Relaxed structures: amorphous Si87Mg13 oxide

A learned potential made each cell by melting and quenching, and DFT then relaxed it at 0 K.

A cell of the glass, with its volume free (Mg4O64Si30), relaxed in r2SCAN+rVV10:
98
Lattice="11.4735 0 0 0 11.4735 0 0 0 11.4735" pbc="T T T"
O 8.737 8.695 0.081
O 10.866 5.419 0.243
O 6.312 6.908 0.197
Si 5.453 8.325 0.2
O 2.094 10.274 0.151
O 7.076 4.39 0.331
O 2.094 5.851 0.378
O 3.955 7.857 0.517
Mg 10.751 8.29 0.67
O 6.185 0.609 0.791
O 0.811 2.455 1.019
Si 0.717 5.7 1.182
Si 6.706 5.682 1.169
O 6.375 9.282 1.176
Si 7.975 9.373 1.438
O 11.228 9.955 1.351
Mg 3.653 6.214 1.51
Si 1.273 10.283 1.613
O 8.619 10.829 1.649
O 5.296 5.211 1.929
O 0.49 7.167 1.991
Si 6.492 1.311 2.198
O 8.057 1.776 2.235
O 7.859 5.978 2.24
O 1.575 0.264 2.267
O 5.53 2.591 2.297
Si 0.657 1.573 2.375
O 0.877 4.742 2.464
Si 9.101 0.571 2.635
O 10.587 1.146 2.552
O 8.412 8.447 2.683
O 1.864 9.235 2.739
Si 4.987 3.933 2.939
O 3.375 3.956 2.866
O 3.08 6.989 3.168
Si 1.619 7.704 3.167
O 6.247 0.267 3.412
Si 7.692 7.15 3.41
Si 1.863 3.969 3.482
O 1.234 2.487 3.598
O 6.159 7.288 3.717
O 8.754 0.156 4.174
O 5.687 4.175 4.364
Mg 4.497 7.722 4.5
Si 7.241 0.468 4.706
O 8.653 6.769 4.658
O 1.136 7.306 4.691
O 2.005 4.764 4.867
O 7.113 2.024 5.08
Si 6.749 3.526 5.442
O 8.162 4.315 5.428
O 4.859 9.29 5.443
Si 1.924 6.193 5.632
Si 8.659 5.775 5.926
O 6.838 11.059 5.943
O 3.402 6.782 6.137
Si 5.997 9.751 6.407
O 10.119 5.837 6.599
O 7.205 8.666 6.733
O 5.989 3.549 6.845
O 1.16 5.827 6.99
O 7.609 6.115 7.101
Si 11.25 6.267 7.667
Si 3.911 6.66 7.793
Si 7.013 7.443 7.763
O 4.059 5.046 7.938
O 11.368 7.859 7.946
O 5.434 10.117 7.889
O 5.432 7.221 7.954
Si 5.125 3.874 8.152
O 4.221 2.564 8.503
O 2.937 7.302 8.842
O 11.036 5.512 9.076
O 7.884 7.723 9.143
O 1.129 10.011 9.14
O 6.217 4.323 9.29
Si 0.067 8.779 9.268
Si 5.986 10.299 9.361
O 10.046 9.387 9.484
O 7.602 10.256 9.628
O 2.964 0.434 9.661
O 5.616 0.321 9.754
Si 3.469 1.985 9.812
Si 8.555 8.999 9.902
O 8.846 4.475 10.001
O 2.136 2.82 10.218
Si 1.697 11.065 10.239
O 11.024 3.166 10.318
Si 7.378 3.865 10.319
Si 10.432 4.657 10.289
O 5.371 9.112 10.27
O 7.261 2.252 10.444
O 0.545 0.711 10.546
O 0.469 7.951 10.602
Mg 2.436 7.478 10.657
Si 5.955 1.387 10.883
Si 0.759 2.279 10.887
O 4.565 2.232 11.005

A cell of the glass, with its volume free (Mg4O64Si30), relaxed in r2SCAN+rVV10:
98
Lattice="11.5824 0 0 0 11.5824 0 0 0 11.5824" pbc="T T T"
Si 3.728 3.632 0.603
O 9.28 2.124 0.801
O 0.404 1.839 1.031
O 3.149 5.024 1.083
Si 2.546 6.527 1.057
O 3.759 7.599 1.175
Si 4.694 1.18 1.439
Si 10.643 2.481 1.583
O 10.72 4.134 1.651
O 4.424 2.747 1.79
O 3.328 0.443 1.903
O 5.946 0.515 2.159
O 1.551 6.587 2.326
O 8.141 5.074 2.424
Si 9.776 5.139 2.437
O 10.224 6.656 2.443
O 8.204 10.85 2.895
O 0.996 11.249 3.094
O 10.414 2.034 3.153
Si 2.613 11.394 3.202
O 11.184 9.036 3.273
Si 6.766 11.317 3.32
O 3.17 9.879 3.384
Si 10.554 7.638 3.725
Si 1.599 6.447 3.93
Mg 9.241 0.421 4.003
Si 7.93 4.697 4.008
O 9.637 4.342 4.095
O 5.759 10.33 4.095
O 7.1 3.404 4.239
Si 0.235 10.259 4.163
O 2.003 4.959 4.394
O 7.127 0.887 4.487
O 0.108 6.776 4.515
O 2.694 7.461 4.503
O 2.845 0.696 4.56
O 4.835 2.298 4.64
Si 10.374 2.84 4.62
O 9.191 7.838 4.551
Si 2.826 9.044 4.741
O 10.65 11.024 4.923
O 7.599 5.834 5.035
Si 6.391 2.212 5.051
O 0.186 3.307 5.178
O 6.554 8.137 5.173
O 1.367 9.637 5.189
Si 3.566 1.769 5.517
O 9.515 1.846 5.48
Si 7.932 7.38 5.462
Si 5.655 9.457 5.455
Si 1.502 4.11 5.68
O 4.084 9.178 5.734
O 2.612 2.987 5.983
Mg 10.133 0.155 6.665
O 6.508 2.344 6.658
O 6.196 10.176 6.757
O 4.211 1.149 6.872
O 1.166 5.113 6.895
O 8.339 7.463 6.999
O 8.609 10.939 7.384
O 10.909 7.031 7.583
Si 5.507 1.608 7.728
Si 7.187 10.664 7.948
O 11.394 0.467 8
O 9.134 5.236 8.146
Si 0.564 6.085 8.069
Si 9.352 6.879 8.14
O 10.51 2.961 8.195
O 6.328 0.438 8.48
O 1.77 6.987 8.647
Si 10.96 1.584 8.991
O 5.163 2.559 8.988
Si 10.14 4.306 9.008
O 11.521 5.142 9.246
O 6.901 9.843 9.32
O 3.628 11.175 9.265
O 9.012 7.501 9.546
O 9.6 1.278 9.92
O 0.546 2.059 10.028
Si 2.267 7.69 10.009
Mg 5.371 10.939 10.033
O 1.817 9.249 10.131
O 3.895 7.664 10.155
Mg 7.527 8.341 10.306
O 9.456 3.869 10.427
Si 2.762 10.555 10.423
Si 5.663 2.523 10.522
O 7.261 2.429 10.683
Si 8.869 2.4 10.819
O 1.861 0.082 11.228
O 4.978 3.838 11.158
Si 1.392 1.624 11.312
O 1.703 6.829 11.288
O 5.103 1.165 11.376
O 4.042 9.942 11.424
O 2.601 2.688 11.501
Si 4.554 8.343 11.523
O 6.122 8.266 11.566
